Relaxed surfaces of NbGa2 (I41/amd)

Miller indices refer to the conventional cell with roughly a = 3.9 Å, c = 26.3 Å. A slab's termination, or an adsorbate's site, needn't be the most stable one. Unless it was free, the lattice is the bulk crystal's, which may come from another functional.

A (106) slab (48 Ga and 24 Nb atoms), relaxed in RPBE:
72
Lattice="3.9125 0 0 0 35.3165 0 0 0 23.5528" pbc="T T F"
Ga 0.978 25.42 7.209
Ga 0.978 10.8 7.374
Ga 0.978 7.877 7.593
Ga 0.978 1.917 7.781
Nb 0.978 22.7 7.775
Nb 0.978 13.57 7.894
Ga 2.934 6.055 8.184
Ga 2.934 15.312 8.516
Ga 2.934 32.78 8.531
Ga 2.934 20.977 8.576
Ga 2.934 27.136 8.603
Ga 2.934 24.198 8.747
Ga 2.934 12.011 8.807
Nb 2.934 0.286 8.981
Nb 2.934 9.178 9.007
Nb 2.934 3.44 9.124
Ga 2.934 18.151 9.084
Nb 2.934 30.018 9.156
Ga 0.978 28.319 10.048
Nb 0.978 16.479 10.145
Ga 0.978 5.01 10.161
Nb 0.978 25.462 10.239
Ga 0.978 31.486 10.166
Nb 0.978 19.754 10.342
Ga 0.978 22.622 10.333
Ga 0.978 34.312 10.309
Ga 0.978 1.892 10.375
Ga 0.978 7.813 10.4
Nb 0.978 10.912 10.49
Ga 0.978 13.754 10.451
Nb 2.934 6.299 11.733
Ga 2.934 18.075 11.712
Ga 2.934 21.157 11.67
Nb 2.934 32.852 11.71
Nb 2.934 0.618 11.842
Ga 2.934 3.492 11.794
Ga 2.934 9.224 11.767
Ga 2.934 15.394 11.841
Ga 2.934 24.245 11.786
Nb 2.934 27.17 11.82
Ga 2.934 29.977 11.759
Ga 2.934 12.313 11.883
Ga 0.978 19.715 13.102
Nb 0.978 22.557 13.063
Ga 0.978 10.847 13.22
Nb 0.978 13.715 13.211
Ga 0.978 25.657 13.153
Ga 0.978 31.578 13.177
Ga 0.978 34.474 13.244
Nb 0.978 8.007 13.314
Ga 0.978 1.984 13.387
Nb 0.978 16.991 13.408
Ga 0.978 28.459 13.391
Ga 0.978 5.151 13.505
Nb 2.934 3.451 14.397
Nb 2.934 30.029 14.429
Ga 2.934 15.318 14.469
Nb 2.934 24.291 14.546
Nb 2.934 33.183 14.571
Ga 2.934 21.459 14.746
Ga 2.934 9.272 14.806
Ga 2.934 6.333 14.95
Ga 2.934 0.69 15.022
Ga 2.934 12.492 14.977
Ga 2.934 18.157 15.037
Ga 2.934 27.415 15.369
Nb 0.978 19.899 15.658
Nb 0.978 10.77 15.778
Ga 0.978 31.552 15.772
Ga 0.978 25.593 15.96
Ga 0.978 22.67 16.179
Ga 0.978 8.049 16.344

A (106) slab with H added as an adsorbate (96 Ga, 1 H and 48 Nb atoms), relaxed in RPBE with the first 76 atoms held:
145
Lattice="7.8251 0 0 0 35.3165 0 0 0 23.5528" pbc="T T F"
Ga 0.978 25.42 5.959
Ga 4.891 25.42 5.959
Ga 0.978 10.8 6.124
Ga 4.891 10.8 6.124
Ga 0.978 7.877 6.343
Ga 4.891 7.877 6.343
Ga 0.978 1.917 6.531
Ga 4.891 1.917 6.531
Nb 0.978 22.7 6.525
Nb 4.891 22.7 6.525
Nb 0.978 13.57 6.644
Nb 4.891 13.57 6.644
Ga 2.934 6.055 6.934
Ga 6.847 6.055 6.934
Ga 2.934 15.312 7.266
Ga 6.847 15.312 7.266
Ga 2.934 20.977 7.326
Ga 6.847 20.977 7.326
Ga 2.934 32.78 7.281
Ga 6.847 32.78 7.281
Ga 2.934 27.136 7.353
Ga 6.847 27.136 7.353
Ga 2.934 24.198 7.497
Ga 6.847 24.198 7.497
Ga 2.934 12.011 7.557
Ga 6.847 12.011 7.557
Nb 2.934 0.286 7.731
Nb 6.847 0.286 7.731
Nb 2.934 9.178 7.757
Nb 6.847 9.178 7.757
Ga 2.934 18.151 7.834
Ga 6.847 18.151 7.834
Nb 2.934 3.44 7.874
Nb 6.847 3.44 7.874
Nb 2.934 30.018 7.906
Nb 6.847 30.018 7.906
Ga 0.978 28.319 8.798
Ga 4.891 28.319 8.798
Ga 0.978 5.01 8.911
Ga 4.891 5.01 8.911
Nb 0.978 16.479 8.895
Nb 4.891 16.479 8.895
Ga 0.978 31.486 8.916
Ga 4.891 31.486 8.916
Nb 0.978 25.462 8.989
Nb 4.891 25.462 8.989
Ga 0.978 1.892 9.125
Ga 4.891 1.892 9.125
Nb 0.978 19.754 9.092
Nb 4.891 19.754 9.092
Ga 0.978 22.622 9.083
Ga 4.891 22.622 9.083
Ga 0.978 34.312 9.059
Ga 4.891 34.312 9.059
Ga 0.978 7.813 9.15
Ga 4.891 7.813 9.15
Nb 0.978 10.912 9.24
Nb 4.891 10.912 9.24
Ga 0.978 13.754 9.201
Ga 4.891 13.754 9.201
Ga 2.934 21.157 10.42
Ga 6.847 21.157 10.42
Ga 2.934 3.492 10.544
Ga 6.847 3.492 10.544
Nb 2.934 6.299 10.483
Nb 6.847 6.299 10.483
Ga 2.934 9.224 10.517
Ga 6.847 9.224 10.517
Ga 2.934 18.075 10.462
Ga 6.847 18.075 10.462
Ga 2.934 29.977 10.509
Ga 6.847 29.977 10.509
Nb 2.934 32.852 10.46
Nb 6.847 32.852 10.46
Ga 2.934 12.313 10.633
Ga 6.847 12.313 10.633
Ga 2.934 24.244 10.534
Ga 6.847 24.244 10.534
Nb 3.006 0.607 10.591
Nb 6.775 0.607 10.591
Ga 2.935 15.395 10.589
Ga 6.846 15.395 10.59
Nb 2.934 27.168 10.569
Nb 6.847 27.168 10.569
Nb 0.978 22.561 11.813
Nb 4.891 22.561 11.814
Ga 0.978 1.878 11.947
Ga 0.978 19.719 11.853
Ga 4.89 19.717 11.853
Ga 0.978 25.655 11.902
Ga 4.891 25.656 11.903
Ga 0.978 31.561 11.927
Ga 4.891 31.579 11.932
Ga 4.896 10.838 11.969
Ga 0.973 10.856 11.969
Nb 0.979 13.714 11.957
Nb 4.89 13.713 11.961
Ga 0.978 34.449 11.96
Ga 4.891 34.474 12.038
Ga 0.978 5.237 12.13
Nb 0.977 8.036 12.072
Nb 4.891 7.989 12.085
Ga 0.978 28.454 12.14
Ga 4.891 28.453 12.134
Nb 0.978 16.997 12.157
Nb 4.891 16.994 12.156
Ga 4.891 2.052 12.258
Ga 4.891 5.114 12.31
Nb 2.7 3.434 13.178
Nb 7.081 3.435 13.178
Ga 2.934 15.324 13.214
Ga 6.847 15.322 13.215
Nb 2.938 30.014 13.182
Nb 6.843 30.014 13.182
Nb 2.935 24.29 13.294
Nb 6.847 24.291 13.294
Nb 2.922 33.17 13.324
Nb 6.859 33.17 13.324
Ga 2.938 9.298 13.54
Ga 2.934 21.457 13.492
Ga 6.847 21.458 13.492
Ga 6.842 9.272 13.57
Ga 2.905 6.327 13.705
Ga 6.877 6.324 13.707
Ga 2.935 12.498 13.726
Ga 6.846 12.499 13.726
Ga 2.878 0.655 13.766
Ga 6.903 0.655 13.766
Ga 2.934 18.161 13.789
Ga 6.847 18.16 13.791
Ga 2.937 27.403 14.115
Ga 6.844 27.403 14.116
H 0.978 3.444 14.174
Nb 0.978 19.905 14.411
Nb 4.891 19.904 14.41
Nb 0.976 10.774 14.531
Nb 4.892 10.781 14.53
Ga 0.978 31.526 14.522
Ga 4.891 31.538 14.525
Ga 0.978 25.578 14.717
Ga 4.89 25.576 14.718
Ga 0.978 22.666 14.94
Ga 4.891 22.667 14.938
Ga 1.001 8.059 15.098
Ga 4.865 8.061 15.111

A (106) slab with H added as an adsorbate (96 Ga, 1 H and 48 Nb atoms), relaxed in RPBE with the first 76 atoms held:
145
Lattice="7.8251 0 0 0 35.3165 0 0 0 23.5528" pbc="T T F"
Ga 0.978 25.42 5.959
Ga 4.891 25.42 5.959
Ga 0.978 10.8 6.124
Ga 4.891 10.8 6.124
Ga 0.978 7.877 6.343
Ga 4.891 7.877 6.343
Ga 0.978 1.917 6.531
Ga 4.891 1.917 6.531
Nb 0.978 22.7 6.525
Nb 4.891 22.7 6.525
Nb 0.978 13.57 6.644
Nb 4.891 13.57 6.644
Ga 2.934 6.055 6.934
Ga 6.847 6.055 6.934
Ga 2.934 15.312 7.266
Ga 6.847 15.312 7.266
Ga 2.934 20.977 7.326
Ga 6.847 20.977 7.326
Ga 2.934 32.78 7.281
Ga 6.847 32.78 7.281
Ga 2.934 27.136 7.353
Ga 6.847 27.136 7.353
Ga 2.934 24.198 7.497
Ga 6.847 24.198 7.497
Ga 2.934 12.011 7.557
Ga 6.847 12.011 7.557
Nb 2.934 0.286 7.731
Nb 6.847 0.286 7.731
Nb 2.934 9.178 7.757
Nb 6.847 9.178 7.757
Ga 2.934 18.151 7.834
Ga 6.847 18.151 7.834
Nb 2.934 3.44 7.874
Nb 6.847 3.44 7.874
Nb 2.934 30.018 7.906
Nb 6.847 30.018 7.906
Ga 0.978 28.319 8.798
Ga 4.891 28.319 8.798
Ga 0.978 5.01 8.911
Ga 4.891 5.01 8.911
Nb 0.978 16.479 8.895
Nb 4.891 16.479 8.895
Ga 0.978 31.486 8.916
Ga 4.891 31.486 8.916
Nb 0.978 25.462 8.989
Nb 4.891 25.462 8.989
Ga 0.978 1.892 9.125
Ga 4.891 1.892 9.125
Nb 0.978 19.754 9.092
Nb 4.891 19.754 9.092
Ga 0.978 22.622 9.083
Ga 4.891 22.622 9.083
Ga 0.978 34.312 9.059
Ga 4.891 34.312 9.059
Ga 0.978 7.813 9.15
Ga 4.891 7.813 9.15
Nb 0.978 10.912 9.24
Nb 4.891 10.912 9.24
Ga 0.978 13.754 9.201
Ga 4.891 13.754 9.201
Ga 2.934 21.157 10.42
Ga 6.847 21.157 10.42
Ga 2.934 3.492 10.544
Ga 6.847 3.492 10.544
Nb 2.934 6.299 10.483
Nb 6.847 6.299 10.483
Ga 2.934 9.224 10.517
Ga 6.847 9.224 10.517
Ga 2.934 18.075 10.462
Ga 6.847 18.075 10.462
Ga 2.934 29.977 10.509
Ga 6.847 29.977 10.509
Nb 2.934 32.852 10.46
Nb 6.847 32.852 10.46
Ga 2.934 12.313 10.633
Ga 6.847 12.313 10.633
Ga 2.934 24.248 10.534
Ga 6.847 24.247 10.534
Nb 2.934 0.617 10.591
Nb 6.847 0.607 10.589
Ga 2.934 15.398 10.59
Ga 6.847 15.398 10.586
Nb 2.934 27.172 10.572
Nb 6.847 27.171 10.571
Nb 0.978 22.566 11.811
Nb 4.89 22.566 11.811
Ga 0.98 19.725 11.854
Ga 4.889 19.725 11.854
Ga 0.978 25.661 11.901
Ga 4.891 25.661 11.901
Ga 0.978 31.581 11.929
Ga 4.891 31.581 11.929
Ga 1.072 10.848 11.96
Ga 4.797 10.848 11.96
Nb 0.971 13.726 11.955
Nb 4.898 13.726 11.955
Ga 0.98 34.477 11.992
Ga 4.888 34.476 11.992
Ga 0.982 1.991 12.134
Ga 4.887 1.99 12.133
Nb 0.981 8.017 12.132
Nb 4.888 8.017 12.132
Ga 0.978 28.461 12.14
Ga 4.891 28.461 12.14
Ga 0.992 5.135 12.164
Ga 4.877 5.135 12.163
Nb 0.977 17.006 12.156
Nb 4.892 17.007 12.156
Nb 2.935 3.474 13.144
Nb 6.846 3.482 13.144
Ga 2.934 15.334 13.215
Ga 6.847 15.345 13.211
Nb 2.934 30.029 13.182
Nb 6.847 30.029 13.181
Ga 6.847 9.556 13.331
Nb 2.934 24.299 13.294
Nb 6.847 24.299 13.295
Nb 2.934 33.185 13.322
Nb 6.847 33.191 13.319
Ga 2.934 21.467 13.491
Ga 6.847 21.465 13.487
Ga 6.847 6.516 13.607
Ga 6.847 0.714 13.749
Ga 2.935 6.277 13.663
Ga 6.847 12.546 13.743
Ga 2.935 12.56 13.723
Ga 2.935 0.697 13.77
Ga 2.934 18.169 13.794
Ga 6.847 18.172 13.787
Ga 2.934 9.085 13.864
Ga 2.934 27.42 14.124
Ga 6.847 27.417 14.119
H 6.846 4.955 14.44
Nb 0.979 19.914 14.411
Nb 4.89 19.914 14.411
Nb 1.014 10.824 14.517
Nb 4.855 10.824 14.517
Ga 0.978 31.551 14.521
Ga 4.891 31.551 14.521
Ga 0.979 25.588 14.714
Ga 4.89 25.588 14.714
Ga 0.976 22.675 14.937
Ga 4.893 22.675 14.937
Ga 0.565 8.227 15.193
Ga 5.305 8.227 15.193

A (106) slab with H added as an adsorbate (96 Ga, 1 H and 48 Nb atoms), relaxed in RPBE with the first 76 atoms held:
145
Lattice="7.8251 0 0 0 35.3165 0 0 0 23.5528" pbc="T T F"
Ga 0.978 25.42 5.959
Ga 4.891 25.42 5.959
Ga 0.978 10.8 6.124
Ga 4.891 10.8 6.124
Ga 0.978 7.877 6.343
Ga 4.891 7.877 6.343
Ga 0.978 1.917 6.531
Ga 4.891 1.917 6.531
Nb 0.978 22.7 6.525
Nb 4.891 22.7 6.525
Nb 0.978 13.57 6.644
Nb 4.891 13.57 6.644
Ga 2.934 6.055 6.934
Ga 6.847 6.055 6.934
Ga 2.934 15.312 7.266
Ga 6.847 15.312 7.266
Ga 2.934 20.977 7.326
Ga 6.847 20.977 7.326
Ga 2.934 32.78 7.281
Ga 6.847 32.78 7.281
Ga 2.934 27.136 7.353
Ga 6.847 27.136 7.353
Ga 2.934 24.198 7.497
Ga 6.847 24.198 7.497
Ga 2.934 12.011 7.557
Ga 6.847 12.011 7.557
Nb 2.934 0.286 7.731
Nb 6.847 0.286 7.731
Nb 2.934 9.178 7.757
Nb 6.847 9.178 7.757
Ga 2.934 18.151 7.834
Ga 6.847 18.151 7.834
Nb 2.934 3.44 7.874
Nb 6.847 3.44 7.874
Nb 2.934 30.018 7.906
Nb 6.847 30.018 7.906
Ga 0.978 28.319 8.798
Ga 4.891 28.319 8.798
Ga 0.978 5.01 8.911
Ga 4.891 5.01 8.911
Nb 0.978 16.479 8.895
Nb 4.891 16.479 8.895
Ga 0.978 31.486 8.916
Ga 4.891 31.486 8.916
Nb 0.978 25.462 8.989
Nb 4.891 25.462 8.989
Ga 0.978 1.892 9.125
Ga 4.891 1.892 9.125
Nb 0.978 19.754 9.092
Nb 4.891 19.754 9.092
Ga 0.978 22.622 9.083
Ga 4.891 22.622 9.083
Ga 0.978 34.312 9.059
Ga 4.891 34.312 9.059
Ga 0.978 7.813 9.15
Ga 4.891 7.813 9.15
Nb 0.978 10.912 9.24
Nb 4.891 10.912 9.24
Ga 0.978 13.754 9.201
Ga 4.891 13.754 9.201
Ga 2.934 21.157 10.42
Ga 6.847 21.157 10.42
Ga 2.934 3.492 10.544
Ga 6.847 3.492 10.544
Nb 2.934 6.299 10.483
Nb 6.847 6.299 10.483
Ga 2.934 9.224 10.517
Ga 6.847 9.224 10.517
Ga 2.934 18.075 10.462
Ga 6.847 18.075 10.462
Ga 2.934 29.977 10.509
Ga 6.847 29.977 10.509
Nb 2.934 32.852 10.46
Nb 6.847 32.852 10.46
Ga 2.934 12.313 10.633
Ga 6.847 12.313 10.633
Ga 2.943 24.251 10.534
Ga 6.838 24.25 10.534
Nb 2.935 0.618 10.595
Nb 6.847 0.618 10.595
Ga 2.94 15.394 10.586
Ga 6.841 15.394 10.585
Nb 2.934 27.171 10.571
Nb 6.847 27.171 10.571
Nb 4.891 22.549 11.821
Nb 0.978 22.585 11.779
Ga 0.979 19.738 11.895
Ga 4.891 19.707 11.851
Ga 0.978 25.648 11.902
Ga 4.891 25.654 11.905
Ga 0.978 31.574 11.927
Ga 4.891 31.574 11.928
Ga 0.978 10.85 11.971
Ga 4.89 10.848 11.969
Nb 0.978 13.721 11.955
Nb 4.89 13.718 11.959
Ga 0.978 34.474 11.994
Ga 4.891 34.475 11.994
Ga 0.978 1.983 12.138
Ga 4.891 1.984 12.138
Nb 0.978 8.009 12.063
Nb 4.891 8.008 12.063
Nb 0.978 17.007 12.112
Ga 0.978 28.453 12.142
Ga 4.891 28.459 12.137
Nb 4.89 16.983 12.168
Ga 4.891 5.15 12.255
Ga 0.978 5.151 12.256
Nb 2.934 3.449 13.146
Nb 6.848 3.449 13.146
Ga 2.922 15.326 13.211
Ga 6.859 15.326 13.209
Nb 2.933 30.019 13.183
Nb 6.848 30.019 13.183
Nb 2.95 24.276 13.297
Nb 6.831 24.276 13.296
Nb 2.935 33.18 13.319
Nb 6.847 33.18 13.319
Ga 2.913 21.424 13.469
Ga 6.868 21.424 13.47
Ga 2.935 9.274 13.557
Ga 6.847 9.276 13.555
Ga 2.935 6.337 13.696
Ga 6.847 6.338 13.696
Ga 2.933 12.491 13.72
Ga 6.848 12.491 13.72
Ga 2.935 0.689 13.773
Ga 6.846 0.689 13.773
Ga 2.917 18.133 13.815
Ga 6.863 18.136 13.811
Ga 2.939 27.406 14.122
Ga 6.842 27.407 14.122
Nb 4.89 19.89 14.399
Nb 0.978 10.769 14.53
Nb 4.891 10.772 14.528
Nb 0.978 19.835 14.532
Ga 0.978 31.545 14.52
Ga 4.891 31.544 14.521
Ga 0.978 25.579 14.7
Ga 4.891 25.576 14.721
Ga 4.891 22.611 14.942
Ga 0.978 22.687 14.895
Ga 0.977 8.048 15.091
Ga 4.892 8.049 15.093
H 0.984 18.592 15.846

A (106) slab (96 Ga and 48 Nb atoms), relaxed in RPBE with the first 76 atoms held:
144
Lattice="7.8251 0 0 0 35.3165 0 0 0 23.5528" pbc="T T F"
Ga 0.978 25.42 5.959
Ga 4.891 25.42 5.959
Ga 0.978 10.8 6.124
Ga 4.891 10.8 6.124
Ga 0.978 7.877 6.343
Ga 4.891 7.877 6.343
Ga 0.978 1.917 6.531
Ga 4.891 1.917 6.531
Nb 0.978 22.7 6.525
Nb 4.891 22.7 6.525
Nb 0.978 13.57 6.644
Nb 4.891 13.57 6.644
Ga 2.934 6.055 6.934
Ga 6.847 6.055 6.934
Ga 2.934 15.312 7.266
Ga 6.847 15.312 7.266
Ga 2.934 20.977 7.326
Ga 6.847 20.977 7.326
Ga 2.934 32.78 7.281
Ga 6.847 32.78 7.281
Ga 2.934 27.136 7.353
Ga 6.847 27.136 7.353
Ga 2.934 24.198 7.497
Ga 6.847 24.198 7.497
Ga 2.934 12.011 7.557
Ga 6.847 12.011 7.557
Nb 2.934 0.286 7.731
Nb 6.847 0.286 7.731
Nb 2.934 9.178 7.757
Nb 6.847 9.178 7.757
Ga 2.934 18.151 7.834
Ga 6.847 18.151 7.834
Nb 2.934 3.44 7.874
Nb 6.847 3.44 7.874
Nb 2.934 30.018 7.906
Nb 6.847 30.018 7.906
Ga 0.978 28.319 8.798
Ga 4.891 28.319 8.798
Ga 0.978 5.01 8.911
Ga 4.891 5.01 8.911
Nb 0.978 16.479 8.895
Nb 4.891 16.479 8.895
Ga 0.978 31.486 8.916
Ga 4.891 31.486 8.916
Nb 0.978 25.462 8.989
Nb 4.891 25.462 8.989
Ga 0.978 1.892 9.125
Ga 4.891 1.892 9.125
Nb 0.978 19.754 9.092
Nb 4.891 19.754 9.092
Ga 0.978 22.622 9.083
Ga 4.891 22.622 9.083
Ga 0.978 34.312 9.059
Ga 4.891 34.312 9.059
Ga 0.978 7.813 9.15
Ga 4.891 7.813 9.15
Nb 0.978 10.912 9.24
Nb 4.891 10.912 9.24
Ga 0.978 13.754 9.201
Ga 4.891 13.754 9.201
Ga 2.934 21.157 10.42
Ga 6.847 21.157 10.42
Ga 2.934 3.492 10.544
Ga 6.847 3.492 10.544
Nb 2.934 6.299 10.483
Nb 6.847 6.299 10.483
Ga 2.934 9.224 10.517
Ga 6.847 9.224 10.517
Ga 2.934 18.075 10.462
Ga 6.847 18.075 10.462
Ga 2.934 29.977 10.509
Ga 6.847 29.977 10.509
Nb 2.934 32.852 10.46
Nb 6.847 32.852 10.46
Ga 2.934 12.313 10.633
Ga 6.847 12.313 10.633
Ga 2.934 24.245 10.535
Ga 6.847 24.245 10.535
Nb 2.936 0.618 10.596
Nb 6.845 0.618 10.596
Ga 2.935 15.395 10.589
Ga 6.847 15.395 10.589
Nb 2.935 27.169 10.57
Nb 6.847 27.17 10.57
Nb 0.978 22.56 11.813
Nb 4.891 22.56 11.814
Ga 0.978 19.716 11.854
Ga 4.891 19.716 11.854
Ga 0.978 25.657 11.903
Ga 4.891 25.657 11.903
Ga 0.978 31.575 11.928
Ga 4.891 31.575 11.929
Ga 0.974 10.848 11.971
Ga 4.895 10.849 11.971
Nb 0.979 13.714 11.957
Nb 4.89 13.716 11.957
Ga 0.978 34.473 11.994
Ga 4.891 34.473 11.995
Ga 0.978 1.979 12.138
Ga 4.891 1.985 12.14
Nb 0.978 8.009 12.061
Nb 4.891 8.008 12.063
Ga 0.978 28.459 12.138
Ga 4.891 28.459 12.138
Nb 0.978 16.992 12.155
Nb 4.891 16.992 12.155
Ga 4.891 5.148 12.254
Ga 0.978 5.15 12.256
Nb 2.932 3.447 13.147
Nb 6.849 3.448 13.147
Ga 2.934 15.321 13.216
Ga 6.847 15.319 13.216
Nb 2.934 30.023 13.183
Nb 6.847 30.023 13.183
Nb 2.934 24.292 13.295
Nb 6.847 24.292 13.294
Nb 2.934 33.181 13.321
Nb 6.847 33.181 13.321
Ga 2.934 9.281 13.545
Ga 2.934 21.455 13.492
Ga 6.847 21.46 13.495
Ga 6.848 9.261 13.567
Ga 2.935 6.334 13.694
Ga 6.846 6.331 13.697
Ga 2.936 12.49 13.727
Ga 6.846 12.49 13.725
Ga 2.933 0.689 13.775
Ga 6.848 0.689 13.775
Ga 2.934 18.161 13.786
Ga 6.847 18.158 13.787
Ga 2.934 27.41 14.117
Ga 6.847 27.409 14.116
Nb 0.977 19.902 14.41
Nb 4.892 19.902 14.41
Nb 0.977 10.768 14.53
Nb 4.892 10.764 14.53
Ga 0.978 31.546 14.522
Ga 4.891 31.547 14.522
Ga 0.978 25.581 14.715
Ga 4.891 25.581 14.715
Ga 0.98 22.666 14.938
Ga 4.889 22.666 14.938
Ga 0.996 8.045 15.088
Ga 4.873 8.043 15.089

A (106) slab with N added as an adsorbate (96 Ga, 1 N and 48 Nb atoms), relaxed in RPBE with the first 76 atoms held:
145
Lattice="7.8251 0 0 0 35.3165 0 0 0 23.5528" pbc="T T F"
Ga 0.978 25.42 5.959
Ga 4.891 25.42 5.959
Ga 0.978 10.8 6.124
Ga 4.891 10.8 6.124
Ga 0.978 7.877 6.343
Ga 4.891 7.877 6.343
Ga 0.978 1.917 6.531
Ga 4.891 1.917 6.531
Nb 0.978 22.7 6.525
Nb 4.891 22.7 6.525
Nb 0.978 13.57 6.644
Nb 4.891 13.57 6.644
Ga 2.934 6.055 6.934
Ga 6.847 6.055 6.934
Ga 2.934 15.312 7.266
Ga 6.847 15.312 7.266
Ga 2.934 20.977 7.326
Ga 6.847 20.977 7.326
Ga 2.934 32.78 7.281
Ga 6.847 32.78 7.281
Ga 2.934 27.136 7.353
Ga 6.847 27.136 7.353
Ga 2.934 24.198 7.497
Ga 6.847 24.198 7.497
Ga 2.934 12.011 7.557
Ga 6.847 12.011 7.557
Nb 2.934 0.286 7.731
Nb 6.847 0.286 7.731
Nb 2.934 9.178 7.757
Nb 6.847 9.178 7.757
Ga 2.934 18.151 7.834
Ga 6.847 18.151 7.834
Nb 2.934 3.44 7.874
Nb 6.847 3.44 7.874
Nb 2.934 30.018 7.906
Nb 6.847 30.018 7.906
Ga 0.978 28.319 8.798
Ga 4.891 28.319 8.798
Ga 0.978 5.01 8.911
Ga 4.891 5.01 8.911
Nb 0.978 16.479 8.895
Nb 4.891 16.479 8.895
Ga 0.978 31.486 8.916
Ga 4.891 31.486 8.916
Nb 0.978 25.462 8.989
Nb 4.891 25.462 8.989
Ga 0.978 1.892 9.125
Ga 4.891 1.892 9.125
Nb 0.978 19.754 9.092
Nb 4.891 19.754 9.092
Ga 0.978 22.622 9.083
Ga 4.891 22.622 9.083
Ga 0.978 34.312 9.059
Ga 4.891 34.312 9.059
Ga 0.978 7.813 9.15
Ga 4.891 7.813 9.15
Nb 0.978 10.912 9.24
Nb 4.891 10.912 9.24
Ga 0.978 13.754 9.201
Ga 4.891 13.754 9.201
Ga 2.934 21.157 10.42
Ga 6.847 21.157 10.42
Ga 2.934 3.492 10.544
Ga 6.847 3.492 10.544
Nb 2.934 6.299 10.483
Nb 6.847 6.299 10.483
Ga 2.934 9.224 10.517
Ga 6.847 9.224 10.517
Ga 2.934 18.075 10.462
Ga 6.847 18.075 10.462
Ga 2.934 29.977 10.509
Ga 6.847 29.977 10.509
Nb 2.934 32.852 10.46
Nb 6.847 32.852 10.46
Ga 2.934 12.313 10.633
Ga 6.847 12.313 10.633
Ga 6.847 24.271 10.516
Nb 2.934 0.619 10.595
Nb 6.847 0.619 10.594
Ga 2.934 15.413 10.597
Ga 6.847 15.392 10.604
Ga 2.934 24.245 10.557
Nb 2.934 27.173 10.57
Nb 6.847 27.187 10.576
Nb 0.906 22.572 11.78
Nb 4.963 22.572 11.78
Nb 0.973 13.707 11.945
Nb 4.895 13.707 11.945
Ga 0.963 19.746 11.877
Ga 4.905 19.746 11.877
Ga 0.973 25.663 11.897
Ga 4.896 25.663 11.897
Ga 0.981 31.581 11.927
Ga 4.888 31.581 11.927
Ga 0.979 10.844 11.971
Ga 4.889 10.844 11.971
Ga 0.978 34.477 11.993
Ga 4.891 34.477 11.993
Ga 0.978 1.984 12.138
Ga 4.891 1.984 12.138
Nb 0.98 8.006 12.063
Nb 4.889 8.006 12.063
Ga 0.975 28.469 12.139
Ga 4.894 28.469 12.139
Nb 0.927 17.029 12.173
Nb 4.942 17.029 12.173
Ga 0.978 5.149 12.254
Ga 4.891 5.149 12.254
Nb 6.847 3.449 13.146
Nb 2.934 3.451 13.146
Ga 2.934 15.241 13.192
Nb 2.934 30.032 13.179
Nb 6.847 30.045 13.185
Ga 6.847 15.325 13.252
Ga 2.934 21.563 13.328
Nb 6.847 24.275 13.293
Nb 2.935 24.357 13.334
Nb 2.934 33.188 13.323
Nb 6.847 33.185 13.32
Ga 6.847 9.27 13.545
Ga 2.934 9.26 13.57
Ga 2.934 6.331 13.7
Ga 6.847 6.331 13.697
Ga 2.934 12.469 13.723
Ga 6.847 12.491 13.721
Ga 6.847 21.464 13.739
Ga 2.934 0.694 13.773
Ga 6.847 0.692 13.774
Ga 2.934 17.823 13.762
Ga 6.847 18.3 13.854
Ga 2.935 27.433 14.098
Ga 6.846 27.454 14.168
Nb 0.973 10.756 14.532
Nb 4.896 10.756 14.532
Nb 1.281 19.825 14.498
Nb 4.588 19.825 14.498
Ga 0.98 31.559 14.524
Ga 4.889 31.559 14.524
Ga 0.952 25.647 14.701
Ga 4.917 25.645 14.703
Ga 1.051 22.742 14.864
Ga 4.818 22.741 14.865
Ga 0.961 8.038 15.093
Ga 4.908 8.038 15.093
N 2.934 19.23 15.386
